Relaxed structures from a DFT study of an O vacancy near the interface of amorphous HfO2 on amorphous InGaZnO4

They can include metastable forms and reference structures, such as a clean host or a free molecule. Learned potentials proposed many of the starting structures, and made any amorphous part.

A periodic cell (Ga20Hf40In20O159Zn20, charge +2), relaxed in r2SCAN:
259
Lattice="11 0 0 0 11 0 0 0 26.3517" pbc="T T T"
O 7.86 1.034 0.035
O 6.041 8.408 0.132
In 1.829 9.34 0.215
O 5.155 0.131 0.448
O 4.589 5.503 0.374
O 3.445 8.161 0.739
In 9.436 2.261 0.817
Ga 0.967 4.449 0.801
O 10.481 5.658 0.936
Zn 5.229 2.077 0.995
O 0.419 8.02 1.333
O 7.587 9.806 1.542
In 1.943 1.161 1.726
Zn 7.026 7.611 1.655
O 0.691 10.469 1.73
O 7.184 5.492 1.792
In 4.819 9.574 1.768
In 9.653 9.674 1.847
Zn 7.212 0.66 1.979
In 3.909 6.404 2.048
O 1.013 3.042 2.142
O 1.949 5.607 2.106
Ga 9.041 5.562 2.148
O 6.72 2.546 2.204
O 3.709 2.171 2.255
O 8.855 7.477 2.298
O 9.245 0.964 2.639
O 9.305 3.754 2.641
O 3.109 10.431 2.749
Ga 0.807 6.927 2.765
O 5.31 7.775 2.815
Zn 6.189 4.224 3.016
Zn 2.925 3.735 3.058
O 5.772 10.957 3.295
Ga 1.379 9.832 3.393
O 4.474 4.906 3.572
Zn 8.185 2.477 3.745
O 10.497 6.032 3.747
Zn 4.122 0.889 3.75
In 0.077 3.939 3.867
O 10.356 9.412 3.879
O 1.792 8.102 3.979
O 1.253 0.567 4.173
In 9.136 7.603 4.533
O 7.438 8.811 4.481
In 10.195 0.45 4.656
O 1.946 4.101 4.704
Ga 6.89 10.489 4.654
In 5.85 7.449 4.8
O 6.735 3.228 4.887
O 7.418 6.068 4.898
O 8.205 0.713 5.211
O 10.209 2.654 5.217
O 3.696 1.783 5.432
O 3.918 6.866 5.452
In 3.558 4.815 5.734
Ga 2.575 8.043 5.759
Zn 5.469 2.083 6.017
Ga 7.087 4.631 6.003
O 5.951 0.058 6.139
In 2.015 0.716 6.143
O 3.157 9.808 6.291
O 0.105 10.65 6.518
O 9.591 7.538 6.573
O 5.808 8.334 6.751
O 5.434 4.826 6.916
Ga 10.548 3.152 6.978
Zn 0.04 8.735 7.022
Ga 7.768 0.85 7.062
O 1.522 7.452 7.1
Ga 4.86 9.867 7.07
O 8.273 4.635 7.385
O 0.986 1.97 7.555
O 6.538 2.124 7.635
O 10.835 4.858 7.56
O 2.923 4.486 7.734
Zn 5.736 6.705 7.677
O 9.249 2.033 7.758
Ga 9.293 6.164 7.761
O 8.475 10.48 8.049
Zn 1.458 5.794 8.205
In 10.48 0.424 8.523
O 7.496 6.974 8.641
O 5.451 10.287 8.737
Zn 2.127 2.945 8.779
Ga 4.64 4.309 8.787
O 0.298 9.43 8.911
In 7.878 3.226 8.978
In 7.297 9.065 8.982
O 4.06 2.566 9.205
O 4.657 6.195 9.179
Zn 5.495 1.184 9.29
O 10.149 6.68 9.415
O 6.245 4.3 9.949
O 3.484 8.645 9.926
Ga 1.871 9.465 10.017
O 2.059 5.707 10.157
Ga 10.416 8.37 10.179
O 1.941 0.212 10.34
O 7.134 1.704 10.274
Ga 3.425 6.857 10.441
O 10.017 0.938 10.477
O 1.454 2.822 10.6
O 9.029 3.875 10.595
In 6.469 6.405 10.556
O 6.237 8.586 10.75
O 8.857 9.155 10.685
Ga 9.653 5.585 10.831
Ga 4.754 9.69 10.979
O 4.87 0.509 11.091
O 1.022 8.204 11.113
In 3.236 1.746 11.272
In 8.259 0.352 11.37
Ga 1.712 4.395 11.535
Zn 0.525 0.54 11.648
Zn 6.674 3.087 11.685
O 8.238 6.387 11.677
O 4.663 6.582 11.846
O 3.54 3.864 11.856
O 10.982 5.064 11.949
In 9.727 3.108 12.457
O 10.889 9.889 12.65
O 4.118 9.293 12.688
Ga 4.481 5.039 12.827
In 8.592 8.437 12.764
O 7.912 2.007 12.873
Ga 0.897 8.343 13.046
O 6.196 4.355 13.102
O 7.796 10.395 13.13
O 2.63 0.992 13.182
O 10.855 1.588 13.213
O 1.943 6.724 13.4
O 10.326 7.363 13.396
Zn 5.434 8.156 13.402
O 1.391 3.907 13.521
Zn 7.737 5.68 13.655
O 7.111 7.502 13.801
O 9.402 4.521 13.985
Hf 0.26 5.612 14.099
Zn 3.283 10.32 14.075
Zn 10.342 10.81 14.139
Hf 1.554 2.143 14.425
O 4.239 5.464 14.623
Hf 7.431 0.918 14.673
O 1.8 8.879 14.698
O 5.699 2.229 15.113
Hf 2.964 7.114 15.192
O 4.685 8.179 15.269
Hf 5.64 4.21 15.405
O 0.722 0.335 15.542
O 8.995 10.893 15.48
O 7.333 5.157 15.622
O 8.508 2.356 15.719
O 2.982 2.626 15.821
O 1.678 5.611 15.804
O 6.094 10.806 15.763
O 0.199 2.821 15.882
O 10.229 5.991 15.876
O 3.363 10.715 15.986
Hf 9.173 4.279 16.178
Hf 4.548 1.221 16.536
Hf 10.077 1.22 16.619
Hf 5.815 8.999 16.735
Hf 1.324 9.727 16.71
O 7.522 8.069 16.922
O 2.397 7.846 17.081
O 10.805 8.262 17.123
O 5.395 4.311 17.342
Hf 1.795 3.364 17.435
Hf 0.604 6.402 17.406
O 10.89 4.328 17.637
O 5.079 7.402 17.901
O 10.495 10.618 17.851
O 5.883 1.478 18.047
O 8.309 4.659 17.958
Hf 9.056 8.784 18.135
Hf 6.764 6.128 18.157
O 9.35 2.022 18.328
O 3.487 2.279 18.255
O 2.301 10.267 18.325
O 2.125 5.151 18.524
O 5.118 9.93 18.494
O 1.041 1.954 18.575
O 7.992 10.431 18.605
Hf 3.561 8.503 18.991
Hf 5.24 3.223 19.133
O 8.138 7.212 19.192
Hf 9.84 3.839 19.308
O 10.623 6.124 19.307
Hf 6.328 0.259 19.74
Hf 9.669 0.465 19.655
Hf 2.554 0.856 19.657
O 5.865 5.32 19.709
O 1.697 7.784 19.685
O 10.01 8.882 19.994
O 6.859 2.526 20.168
Hf 1.43 5.776 20.349
O 4.566 1.281 20.366
O 0.512 0.192 20.608
O 8.661 4.834 20.562
O 2.986 9.935 20.616
O 4.169 3.853 20.75
O 0.464 4.042 20.707
O 4.297 7.627 20.653
O 9.675 2.261 20.803
Hf 9.309 6.754 20.888
O 8.127 0.197 20.956
Hf 0.823 9.134 21.047
O 2.273 2.015 21.364
O 6 9.938 21.456
Hf 4.739 5.732 21.556
Hf 7.586 3.547 21.736
O 0.216 7.027 21.758
Hf 0.39 2.28 21.873
O 7.942 7.857 21.863
O 2.595 5.934 21.977
Hf 4.193 9.241 22.225
Hf 4.143 2.349 22.261
O 6.578 5.232 22.281
Hf 7.918 9.804 22.405
O 2.103 8.688 22.634
O 10.114 9.568 22.596
O 4.017 0.246 22.83
O 6.178 2.419 22.855
O 9.049 5.686 22.896
O 5.086 7.424 23.093
O 4.211 4.302 23.152
O 8.694 2.976 23.349
Hf 1.585 6.938 23.434
O 0.62 0.857 23.458
O 0.399 3.45 23.541
Hf 7.372 6.731 23.564
O 8.541 0.103 24.038
O 7.298 8.75 24.146
O 3.269 2.2 24.286
Hf 9.705 4.509 24.432
Hf 10.433 10.453 24.38
O 6.142 0.291 24.532
Hf 7.279 2.032 24.584
O 3.966 9.291 24.567
O 0.182 6.064 24.678
O 3.023 6.303 24.732
Hf 4.146 0.285 24.833
O 6.024 5.887 24.855
Hf 1.174 2.152 24.987
O 0.649 8.668 24.962
Hf 4.002 4.276 25.097
Hf 4.659 7.416 25.212
O 8.635 6.391 25.305
O 5.59 3.014 25.66
O 8.247 3.637 25.734
Hf 7.284 10.026 25.769
O 10.77 0.924 25.906
O 10.804 3.437 26.015
Hf 10.278 7.315 25.989
O 9.355 9.279 25.997
O 2.388 0.418 26.073
O 2.298 3.707 26.079
Zn 6.764 4.839 26.341

A periodic cell (Ga20Hf40In20O159Zn20), relaxed in r2SCAN:
259
Lattice="11 0 0 0 11 0 0 0 26.3517" pbc="T T T"
O 7.928 1.101 0.058
O 6.057 8.422 0.136
In 1.723 9.333 0.255
O 4.412 5.705 0.398
O 5.213 0.118 0.465
Ga 0.835 4.346 0.684
O 3.441 8.283 0.666
O 10.33 5.586 0.806
In 9.63 2.095 0.93
Zn 5.249 2.062 1
O 0.191 7.955 1.195
O 7.655 9.823 1.538
Zn 6.937 7.491 1.615
O 7.158 5.43 1.732
In 4.849 9.611 1.82
In 1.922 1.032 1.947
O 0.728 2.803 1.946
O 1.8 5.386 1.936
In 9.7 9.539 1.922
O 0.802 10.27 1.94
Zn 7.295 0.649 2.053
Ga 9.001 5.522 2.15
In 3.667 6.569 2.136
O 3.644 2.204 2.17
O 6.618 2.445 2.368
O 8.711 7.441 2.386
O 9.229 3.679 2.599
Ga 0.693 6.796 2.562
O 9.311 0.859 2.692
O 5.303 7.793 2.814
Zn 2.933 3.833 2.87
O 3.273 10.489 2.917
Zn 6.196 4.211 3.015
O 2.1 7.772 3.205
O 4.477 4.923 3.416
O 5.854 10.942 3.373
O 10.415 5.944 3.629
Ga 1.722 9.6 3.629
Zn 4.305 1.112 3.724
In 0.058 3.845 3.745
Zn 8.234 2.45 3.859
O 10.284 9.269 3.968
O 1.348 0.566 4.234
O 1.906 4.095 4.51
In 10.282 0.349 4.647
In 9.041 7.592 4.565
In 5.696 7.368 4.797
Ga 6.854 10.467 4.805
O 7.382 6.117 4.905
O 6.88 3.353 4.961
O 7.275 8.744 4.954
O 8.234 0.685 5.235
O 10.212 2.618 5.169
O 3.916 2.231 5.294
O 3.852 6.512 5.363
O 1.985 9.222 5.475
In 3.606 4.416 5.632
Zn 5.634 2.178 6.027
Ga 7.14 4.761 6.114
In 2.168 0.437 6.248
Ga 2.932 7.832 6.197
O 5.961 0.143 6.272
O 9.898 7.462 6.48
O 0.005 10.709 6.552
O 4.673 8.532 6.667
Zn 0.346 8.754 6.817
Ga 10.722 3.02 6.901
O 5.491 4.918 6.985
Ga 7.832 0.93 7.08
Ga 4.53 10.36 7.241
O 0.089 4.724 7.489
O 8.382 4.816 7.459
O 1.766 7.392 7.511
O 1.076 1.891 7.579
Ga 9.763 6.036 7.579
O 9.31 2.104 7.748
O 6.616 2.222 7.685
O 3.027 4.286 7.703
Zn 5.391 6.973 7.656
O 8.461 10.583 8.139
Zn 1.706 5.628 8.269
In 10.491 0.41 8.497
O 7.07 7.287 8.554
Ga 4.72 4.323 8.749
Zn 2.233 2.774 8.835
O 0.404 9.458 8.859
O 5.445 10.361 8.856
In 7.97 3.317 8.961
In 7.28 9.238 9.13
O 4.531 6.185 9.199
Zn 5.585 1.248 9.39
O 4.16 2.604 9.366
O 10.069 6.661 9.354
O 6.311 4.388 9.94
Ga 10.491 8.353 10.047
O 3.553 8.659 10.004
Ga 1.93 9.489 10.004
O 2.067 5.634 10.244
O 7.236 1.79 10.279
O 2.138 0.213 10.394
O 10.112 0.963 10.452
In 6.412 6.513 10.459
Ga 3.357 6.877 10.501
O 9.042 3.896 10.65
O 8.969 9.165 10.649
O 1.507 2.765 10.686
Ga 9.625 5.622 10.828
O 6.317 8.715 10.972
O 1.061 8.174 11.051
Ga 4.77 9.768 11.056
O 5.028 0.573 11.263
In 8.36 0.448 11.369
In 3.368 1.783 11.371
Zn 0.655 0.676 11.601
Ga 1.701 4.361 11.604
O 8.184 6.43 11.62
Zn 6.754 3.191 11.661
O 4.669 6.621 11.857
O 3.526 3.865 12.004
O 10.96 5.119 11.958
In 9.753 3.176 12.516
In 8.515 8.431 12.649
O 0.134 10.008 12.622
O 4.065 9.314 12.728
Ga 4.515 5.086 12.842
O 7.929 2.064 12.888
Ga 0.927 8.384 12.996
O 6.22 4.393 13.128
O 7.945 10.445 13.106
O 2.666 1.046 13.246
O 10.846 1.617 13.217
O 1.94 6.766 13.392
O 10.315 7.456 13.362
Zn 5.409 8.164 13.388
O 1.303 3.943 13.558
Zn 7.707 5.732 13.68
O 7.103 7.547 13.82
O 9.367 4.599 14.004
Hf 0.229 5.701 14.098
Zn 3.253 10.346 14.109
Zn 10.315 10.797 14.064
Hf 1.527 2.161 14.446
O 4.244 5.503 14.641
Hf 7.436 0.953 14.654
O 1.792 8.886 14.736
O 5.691 2.252 15.107
Hf 2.958 7.153 15.203
O 4.684 8.206 15.277
Hf 5.631 4.231 15.415
O 9.002 10.913 15.448
O 0.72 0.358 15.536
O 8.494 2.38 15.706
O 7.311 5.195 15.665
O 6.101 10.826 15.744
O 2.96 2.654 15.839
O 1.654 5.664 15.792
O 0.173 2.836 15.904
O 10.209 6.029 15.891
O 3.365 10.738 16.015
Hf 9.173 4.301 16.188
Hf 4.546 1.25 16.537
Hf 10.063 1.22 16.598
Hf 5.819 9.022 16.733
Hf 1.31 9.748 16.712
O 7.518 8.078 16.91
O 2.4 7.862 17.101
O 10.802 8.277 17.128
O 5.366 4.295 17.346
Hf 0.603 6.426 17.419
Hf 1.781 3.369 17.458
O 10.884 4.351 17.639
O 10.493 10.628 17.83
O 5.082 7.41 17.893
O 5.873 1.484 18.049
O 8.299 4.648 17.956
Hf 6.742 6.122 18.149
Hf 9.041 8.782 18.13
O 9.333 2.015 18.305
O 3.475 2.28 18.266
O 2.283 10.28 18.332
O 2.115 5.162 18.53
O 5.114 9.933 18.493
O 1.027 1.976 18.606
O 7.977 10.431 18.581
Hf 3.552 8.513 18.994
Hf 5.223 3.223 19.156
O 8.113 7.211 19.187
Hf 9.834 3.817 19.301
O 10.597 6.142 19.302
Hf 9.668 0.452 19.643
Hf 6.321 0.259 19.744
Hf 2.557 0.855 19.675
O 5.84 5.313 19.699
O 1.674 7.792 19.673
O 9.985 8.919 19.974
O 6.851 2.527 20.174
O 4.565 1.283 20.372
Hf 1.396 5.785 20.355
O 8.635 4.814 20.527
O 0.513 0.18 20.6
O 4.274 7.615 20.641
O 2.998 9.942 20.608
O 0.441 4.05 20.709
O 9.697 2.237 20.758
O 4.16 3.841 20.779
O 8.118 0.193 20.94
Hf 9.269 6.727 20.892
Hf 0.799 9.135 21.033
O 2.269 2.006 21.381
O 5.992 9.933 21.437
Hf 4.69 5.735 21.574
Hf 7.564 3.559 21.739
O 0.175 7.032 21.739
Hf 0.381 2.267 21.881
O 7.92 7.851 21.862
O 2.562 5.945 21.969
Hf 4.19 9.241 22.243
Hf 4.135 2.343 22.309
O 6.524 5.218 22.277
Hf 7.903 9.798 22.403
O 2.085 8.701 22.602
O 10.085 9.552 22.573
O 4.045 0.244 22.838
O 8.965 5.641 22.848
O 6.176 2.448 22.878
O 5.086 7.4 23.073
O 8.755 2.884 23.245
O 4.155 4.298 23.194
Hf 1.548 6.965 23.435
O 0.605 0.827 23.453
O 0.434 3.416 23.522
Hf 7.268 6.738 23.555
O 8.532 0.119 24.028
O 7.232 8.786 24.122
O 3.265 2.133 24.298
Hf 9.686 4.448 24.343
Hf 10.411 10.415 24.376
O 3.991 9.287 24.498
O 6.142 0.338 24.575
Hf 7.334 2.03 24.573
O 0.117 6.032 24.591
O 2.971 6.354 24.694
Hf 4.146 0.258 24.87
O 5.918 5.874 24.875
O 0.636 8.637 24.907
Hf 1.211 2.06 24.999
Hf 3.978 4.353 25.151
O 8.514 6.435 25.23
Hf 4.604 7.44 25.286
O 8.171 3.706 25.531
O 5.55 3.089 25.729
Hf 7.291 10.045 25.796
O 10.852 0.762 25.946
O 10.709 3.309 25.905
Hf 10.182 7.291 25.863
O 9.318 9.263 25.919
O 2.231 3.715 25.985
O 2.417 0.382 26.14
Zn 6.759 4.818 26.289

A periodic cell (Ga20Hf40In20O159Zn20, charge +2), relaxed in r2SCAN:
259
Lattice="11 0 0 0 11 0 0 0 26.3517" pbc="T T T"
O 7.856 1.058 0.021
O 6.002 8.49 0.151
In 1.664 9.383 0.255
O 4.378 5.75 0.443
O 5.057 0.218 0.465
Ga 0.881 4.406 0.732
O 3.385 8.343 0.68
In 9.495 2.225 0.799
O 10.37 5.666 0.892
Zn 5.155 2.125 0.997
O 0.151 8.037 1.201
O 7.695 9.811 1.51
O 7.135 5.549 1.744
Zn 6.941 7.654 1.672
In 4.745 9.69 1.797
Zn 7.255 0.703 1.887
In 1.911 1.091 1.914
In 9.724 9.623 1.915
O 1.797 5.468 2.042
O 0.803 10.337 1.988
O 0.836 2.95 2.066
In 3.622 6.687 2.137
O 6.608 2.605 2.242
Ga 8.975 5.616 2.172
O 3.64 2.235 2.291
O 8.72 7.508 2.459
O 9.263 0.986 2.598
O 9.21 3.782 2.635
Ga 0.653 6.901 2.587
Zn 2.89 3.901 2.848
O 5.257 7.889 2.828
Zn 6.1 4.339 2.946
O 5.882 0.07 3.147
O 3.243 10.546 3.073
O 2.042 7.884 3.26
O 4.401 5.043 3.506
Zn 8.048 2.539 3.676
O 10.425 6.04 3.707
Zn 4.341 1.09 3.809
In 0 3.991 3.767
Ga 1.691 9.674 3.781
O 10.29 9.403 4.034
O 1.224 0.704 4.197
In 10.164 0.508 4.55
In 8.996 7.709 4.598
Ga 6.832 10.627 4.619
O 1.92 3.945 4.66
In 5.635 7.518 4.819
O 7.233 8.906 4.823
O 6.809 3.475 4.894
O 7.339 6.29 5.018
O 8.111 0.893 5.115
O 10.409 2.732 5.315
O 4.011 2.436 5.356
O 3.708 6.774 5.449
In 1.959 2.021 5.567
In 3.75 4.691 5.606
O 1.801 9.333 5.693
O 5.439 0.179 5.766
Zn 5.803 2.163 6.068
Ga 7.219 4.81 6.074
Ga 2.971 8.133 6.447
O 9.895 7.563 6.492
O 10.228 0.02 6.67
O 4.921 8.526 6.73
Zn 0.016 9.177 6.665
Ga 8.453 0.785 7.036
O 5.584 4.97 6.984
Ga 10.576 3.293 7.071
Ga 5.741 10.137 7.205
O 8.578 4.676 7.327
O 1.159 2.134 7.477
O 7.645 10.149 7.481
O 6.936 1.926 7.577
O 0.17 4.964 7.559
Ga 9.709 6.168 7.636
O 3.081 4.532 7.652
Zn 5.562 6.946 7.728
O 9.535 2.1 8.062
O 2.189 7.77 8.068
Zn 1.767 5.853 8.371
O 7.248 7.171 8.641
Zn 2.365 3.037 8.705
Ga 4.804 4.364 8.732
O 0.197 9.483 8.663
In 0.132 0.678 8.779
In 7.951 3.206 8.987
O 5.457 10.302 8.972
O 4.258 2.59 9.105
O 4.657 6.196 9.265
In 7.348 9.135 9.298
Zn 5.614 1.201 9.395
O 10.059 6.707 9.404
Ga 1.991 9.195 9.524
O 1.917 0.055 9.941
O 6.359 4.304 9.906
Ga 10.457 8.436 10.01
O 3.598 8.645 10.227
O 7.265 1.656 10.323
O 2.163 5.661 10.301
O 1.547 2.787 10.446
O 10.239 0.939 10.646
O 9.034 3.866 10.644
In 6.489 6.415 10.556
Ga 3.488 6.857 10.603
O 8.961 9.264 10.661
Ga 9.677 5.579 10.846
O 1.03 8.277 10.945
O 6.339 8.634 11.059
O 4.898 0.568 11.219
In 3.203 1.657 11.158
Ga 4.813 9.73 11.16
In 8.443 0.39 11.486
Ga 1.765 4.297 11.552
Zn 6.761 3.041 11.719
O 8.266 6.42 11.652
Zn 0.696 0.271 11.796
O 3.572 3.714 11.903
O 0.021 4.974 11.904
O 4.762 6.51 11.937
In 9.817 3.044 12.457
O 10.854 9.744 12.72
Ga 4.52 4.926 12.831
In 8.663 8.396 12.759
O 7.957 1.98 12.934
Ga 0.944 8.226 12.935
O 4.259 9.3 12.861
O 2.381 0.766 12.96
O 6.247 4.297 13.106
O 7.963 10.373 13.207
O 10.789 1.476 13.313
O 1.996 6.636 13.319
O 10.384 7.235 13.302
O 1.374 3.775 13.468
Zn 5.553 8.095 13.481
Zn 7.766 5.634 13.648
O 7.24 7.467 13.879
O 9.426 4.475 13.962
Hf 0.282 5.53 14.071
Zn 3.232 10.241 14.108
Zn 10.287 10.699 14.203
Hf 1.546 2.013 14.404
O 4.236 5.367 14.616
Hf 7.483 0.885 14.739
O 1.805 8.775 14.656
O 5.741 2.178 15.144
Hf 2.978 7.048 15.165
O 4.719 8.056 15.319
Hf 5.643 4.155 15.429
O 0.739 0.25 15.544
O 7.332 5.108 15.606
O 9.008 10.857 15.607
O 8.574 2.328 15.752
O 3.016 2.531 15.753
O 0.283 2.772 15.839
O 1.687 5.54 15.766
O 10.246 5.952 15.838
O 6.104 10.752 15.771
O 3.354 10.662 15.975
Hf 9.153 4.266 16.165
Hf 4.565 1.154 16.537
Hf 10.151 1.203 16.678
Hf 1.313 9.641 16.709
Hf 5.819 8.95 16.755
O 7.518 8.013 16.929
O 2.389 7.772 17.052
O 10.794 8.203 17.116
Hf 1.802 3.314 17.369
O 5.385 4.292 17.358
Hf 0.598 6.342 17.383
O 10.864 4.256 17.607
O 5.081 7.374 17.95
O 10.485 10.556 17.876
O 5.873 1.457 18.047
O 8.294 4.629 17.95
Hf 9.043 8.751 18.127
O 3.467 2.251 18.231
Hf 6.741 6.087 18.196
O 2.284 10.201 18.311
O 1.021 1.849 18.424
O 9.327 1.963 18.353
O 2.097 5.101 18.497
O 5.084 9.917 18.475
O 7.955 10.375 18.616
Hf 3.554 8.465 19.001
Hf 5.197 3.19 19.149
O 8.116 7.181 19.204
Hf 9.813 3.799 19.301
O 10.598 6.076 19.282
Hf 2.533 0.809 19.633
Hf 6.298 0.233 19.741
Hf 9.633 0.407 19.671
O 5.842 5.273 19.739
O 1.679 7.743 19.659
O 9.981 8.849 19.988
O 6.824 2.493 20.167
O 4.533 1.258 20.347
Hf 1.398 5.732 20.326
O 0.501 0.159 20.584
O 8.634 4.796 20.553
O 2.975 9.912 20.597
O 0.449 3.988 20.671
O 4.264 7.593 20.667
O 9.665 2.215 20.799
O 4.132 3.823 20.774
Hf 9.274 6.724 20.892
O 8.082 0.177 20.959
Hf 0.807 9.098 21.007
O 2.245 1.978 21.326
O 5.966 9.906 21.44
Hf 4.675 5.707 21.585
Hf 7.53 3.53 21.724
O 0.182 7 21.726
Hf 0.372 2.236 21.868
O 7.898 7.822 21.863
O 2.547 5.909 21.963
Hf 4.168 9.225 22.241
Hf 4.093 2.321 22.288
O 6.513 5.189 22.306
Hf 7.875 9.772 22.396
O 2.068 8.677 22.595
O 10.064 9.547 22.564
O 4.011 0.233 22.821
O 6.123 2.412 22.859
O 8.977 5.663 22.875
O 5.074 7.386 23.099
O 4.14 4.287 23.201
O 8.65 2.929 23.309
Hf 1.542 6.94 23.415
O 0.61 0.827 23.459
O 0.372 3.407 23.518
Hf 7.257 6.711 23.55
O 8.492 0.091 24.015
O 7.217 8.741 24.127
O 3.219 2.128 24.285
Hf 10.391 10.424 24.344
Hf 9.676 4.451 24.354
O 3.943 9.284 24.501
O 6.097 0.304 24.578
Hf 7.226 2.035 24.581
O 0.115 6.033 24.61
O 2.97 6.353 24.7
Hf 4.095 0.258 24.854
O 5.903 5.865 24.91
O 0.621 8.653 24.907
Hf 1.188 2.094 25
Hf 3.992 4.391 25.155
O 8.508 6.362 25.273
Hf 4.591 7.459 25.288
O 5.559 3.1 25.698
O 8.245 3.615 25.688
Hf 7.306 10.012 25.752
O 10.77 0.84 25.928
O 10.771 3.401 25.948
Hf 10.173 7.301 25.858
O 9.309 9.252 25.874
O 2.276 3.719 26.048
O 2.347 0.421 26.148
Zn 6.85 4.869 26.292
